Relaxed structures: P42/mnm MgF2(100) on P4/nmm BaHfN2(001)

4 cells of MgF2(100) on 3 of BaHfN2(001), with [001] along [110]; the film is strained by −3.7% and −4.7% in the plane and +4.7% along its normal. The learned potential PET-MAD placed the film on the substrate, for up to three pairs of terminations. DFT then relaxed up to 6 Å on each side of the interface, with the rest of the substrate held and the rest of the film rigid, and the same atoms of each slab alone.

The interface (18 Ba, 64 F, 18 Hf, 32 Mg and 36 N atoms), relaxed in r2SCAN+rVV10:
168
Lattice="4.1228 4.1228 0 -8.2456 4.1228 0 0 0 57.6" pbc="T T F"
Ba 0.004 2.057 6.61
Ba -4.119 6.18 6.61
Ba 0.004 6.18 6.61
N -6.191 4.116 6.959
N -2.068 4.116 6.959
N 2.055 4.116 6.959
Hf -6.185 4.12 8.922
Hf -2.062 4.12 8.922
Hf 2.061 4.12 8.922
N -2.06 2.059 9.645
N -4.123 4.122 9.643
N 0 4.122 9.643
N -6.183 6.182 9.645
N -2.06 6.182 9.645
N -4.123 8.244 9.643
Hf -4.122 2.061 10.355
Hf 0.001 2.061 10.355
Hf -4.122 6.184 10.355
N -4.123 2.061 12.333
N 0 2.061 12.333
N -4.123 6.184 12.333
Ba -6.184 4.123 12.551
Ba -2.061 4.123 12.551
Ba 2.061 4.123 12.551
Ba -4.123 2.061 15.082
Ba 0 2.061 15.082
Ba -4.123 6.184 15.082
N -6.184 4.123 15.3
N -2.061 4.123 15.3
N 2.061 4.123 15.3
Hf -6.184 4.123 17.28
Hf -2.061 4.123 17.28
Hf 2.061 4.123 17.28
N 0 0 17.994
N -2.061 2.061 17.994
N 2.061 2.061 17.994
N -4.123 4.123 17.994
N 0 4.123 17.994
N -2.061 6.184 17.994
Hf -4.123 2.061 18.709
Hf 0 2.061 18.709
Hf -4.123 6.184 18.709
N -4.123 2.061 20.689
N 0 2.061 20.689
N -4.123 6.184 20.689
Ba -6.184 4.123 20.907
Ba -2.061 4.123 20.907
Ba 2.061 4.123 20.907
Ba -4.123 2.061 23.438
Ba 0 2.061 23.438
Ba -4.123 6.184 23.438
N -6.184 4.123 23.656
N -2.061 4.123 23.656
N 2.061 4.123 23.656
Hf -6.184 4.121 25.637
Hf -2.064 4.125 25.636
Hf 2.061 4.123 25.632
N -2.066 2.064 26.334
N -0.002 4.126 26.331
N -6.183 6.182 26.343
N -4.12 8.243 26.346
N -4.125 4.121 26.375
N -2.062 6.185 26.375
Hf -0.006 2.067 27.064
Hf -4.131 6.189 27.076
Hf 0.01 6.172 27.082
N 0.002 2.076 29.019
N -4.135 6.204 29.048
N 0.023 6.167 29.052
Ba -6.193 4.098 29.291
Ba -2.109 4.146 29.339
Ba 2.071 4.084 29.391
F -0.486 0.494 32.04
F 1.61 2.629 32.056
F -3.552 3.712 32.065
F -1.61 5.699 32.088
Mg -4.117 2.116 32.9
Mg 1.002 1.121 33.01
Mg -5.069 7.192 33.01
Mg -2.047 4.171 33.1
F -2.318 2.35 33.803
F -0.226 4.441 33.799
F -5.415 5.431 33.823
F -3.312 7.541 33.832
F 0.228 1.894 34.594
F -4.899 2.901 34.566
F 2.322 3.924 34.584
F -2.851 4.973 34.642
Mg -1.506 1.552 35.421
Mg 0.571 3.628 35.419
Mg -4.596 4.64 35.433
Mg -2.516 6.718 35.433
F -1.162 3.286 36.277
F -6.31 4.31 36.298
F 0.905 5.34 36.292
F -4.251 6.373 36.29
F -0.643 0.707 36.981
F 1.417 2.766 36.98
F -3.738 3.795 36.989
F -1.671 5.861 36.989
Mg -4.077 2.078 37.849
Mg -2.016 4.139 37.849
Mg -7.169 5.17 37.849
Mg -5.108 7.231 37.849
F -2.38 2.439 38.735
F -0.319 4.5 38.735
F -5.472 5.531 38.735
F -3.411 7.593 38.735
F 0.198 1.923 39.364
F -4.956 2.954 39.364
F 2.259 3.984 39.364
F -2.894 5.015 39.364
Mg -1.501 1.562 40.248
Mg 0.56 3.623 40.248
Mg -4.593 4.654 40.248
Mg -2.532 6.715 40.248
F -1.138 3.263 41.134
F -6.292 4.293 41.134
F 0.923 5.324 41.134
F -4.23 6.355 41.134
F -0.623 0.687 41.766
F 1.439 2.748 41.766
F -3.715 3.779 41.766
F -1.653 5.84 41.766
Mg -4.077 2.078 42.651
Mg -2.016 4.139 42.651
Mg -7.169 5.17 42.651
Mg -5.108 7.231 42.651
F -2.38 2.439 43.537
F -0.319 4.5 43.537
F -5.472 5.531 43.537
F -3.411 7.593 43.537
F 0.198 1.923 44.166
F -4.956 2.954 44.166
F 2.259 3.984 44.166
F -2.894 5.015 44.166
Mg -1.501 1.562 45.05
Mg 0.56 3.623 45.05
Mg -4.593 4.654 45.05
Mg -2.532 6.715 45.05
F -1.16 3.282 45.914
F -6.313 4.312 45.914
F 0.902 5.343 45.914
F -4.252 6.374 45.914
F -0.645 0.708 46.609
F 1.416 2.77 46.609
F -3.737 3.8 46.609
F -1.676 5.862 46.609
Mg -4.073 2.075 47.462
Mg -2.012 4.136 47.462
Mg -7.165 5.167 47.462
Mg -5.104 7.228 47.462
F -2.33 2.393 48.297
F -0.269 4.454 48.297
F -5.423 5.485 48.297
F -3.361 7.546 48.297
F 0.278 1.847 49.076
F -4.875 2.878 49.076
F 2.339 3.908 49.076
F -2.814 4.939 49.076
Mg -1.529 1.593 49.882
Mg 0.533 3.654 49.882
Mg -4.621 4.685 49.882
Mg -2.559 6.746 49.882
F -0.982 3.107 50.857
F -6.135 4.138 50.857
F 1.08 5.169 50.857
F -4.074 6.2 50.857

The strained slab of P42/mnm MgF2(100) alone (64 F and 32 Mg atoms), relaxed in r2SCAN+rVV10:
96
Lattice="4.1228 4.1228 0 -8.2456 4.1228 0 0 0 32" pbc="T T F"
F -0.491 0.551 6.609
F 1.57 2.613 6.609
F -3.583 3.644 6.609
F -1.522 5.706 6.609
Mg 1.032 1.09 7.564
Mg -4.122 2.121 7.564
Mg 3.093 3.151 7.564
Mg -2.06 4.182 7.564
F -2.313 2.373 8.369
F -0.251 4.434 8.369
F -5.405 5.465 8.369
F -3.344 7.527 8.369
F 0.233 1.888 9.151
F -4.921 2.919 9.151
F 2.294 3.95 9.15
F -2.86 4.98 9.151
Mg -1.51 1.57 9.979
Mg 0.551 3.631 9.979
Mg -4.603 4.662 9.979
Mg -2.541 6.723 9.979
F -1.172 3.293 10.841
F -6.326 4.324 10.841
F 0.889 5.354 10.84
F -4.264 6.385 10.841
F -0.658 0.716 11.535
F 1.403 2.778 11.535
F -3.75 3.808 11.535
F -1.689 5.87 11.535
Mg -4.092 2.089 12.399
Mg -2.031 4.15 12.399
Mg -7.184 5.181 12.399
Mg -5.123 7.242 12.399
F -2.395 2.45 13.285
F -0.334 4.512 13.285
F -5.487 5.543 13.285
F -3.426 7.604 13.285
F 0.183 1.934 13.914
F -4.971 2.965 13.914
F 2.244 3.996 13.914
F -2.909 5.026 13.914
Mg -1.516 1.573 14.798
Mg 0.545 3.635 14.798
Mg -4.608 4.665 14.798
Mg -2.547 6.727 14.798
F -1.153 3.274 15.684
F -6.307 4.305 15.684
F 0.908 5.335 15.684
F -4.245 6.366 15.684
F -0.638 0.698 16.316
F 1.424 2.759 16.316
F -3.73 3.79 16.316
F -1.668 5.851 16.316
Mg -4.092 2.089 17.201
Mg -2.031 4.15 17.201
Mg -7.184 5.181 17.201
Mg -5.123 7.242 17.201
F -2.395 2.45 18.087
F -0.334 4.512 18.087
F -5.487 5.543 18.087
F -3.426 7.604 18.087
F 0.183 1.934 18.716
F -4.971 2.965 18.716
F 2.244 3.996 18.716
F -2.909 5.026 18.716
Mg -1.516 1.573 19.6
Mg 0.545 3.635 19.6
Mg -4.608 4.665 19.6
Mg -2.547 6.727 19.6
F -1.175 3.293 20.464
F -6.328 4.324 20.464
F 0.887 5.354 20.464
F -4.267 6.385 20.464
F -0.66 0.72 21.159
F 1.401 2.781 21.159
F -3.752 3.812 21.159
F -1.691 5.873 21.159
Mg -4.088 2.086 22.012
Mg -2.027 4.148 22.012
Mg -7.18 5.178 22.012
Mg -5.119 7.24 22.012
F -2.345 2.404 22.847
F -0.284 4.465 22.847
F -5.438 5.496 22.847
F -3.376 7.557 22.847
F 0.263 1.858 23.627
F -4.891 2.889 23.627
F 2.324 3.92 23.627
F -2.829 4.95 23.627
Mg -1.544 1.604 24.432
Mg 0.518 3.665 24.432
Mg -4.636 4.696 24.432
Mg -2.574 6.758 24.432
F -0.997 3.119 25.407
F -6.15 4.149 25.407
F 1.065 5.18 25.407
F -4.089 6.211 25.407
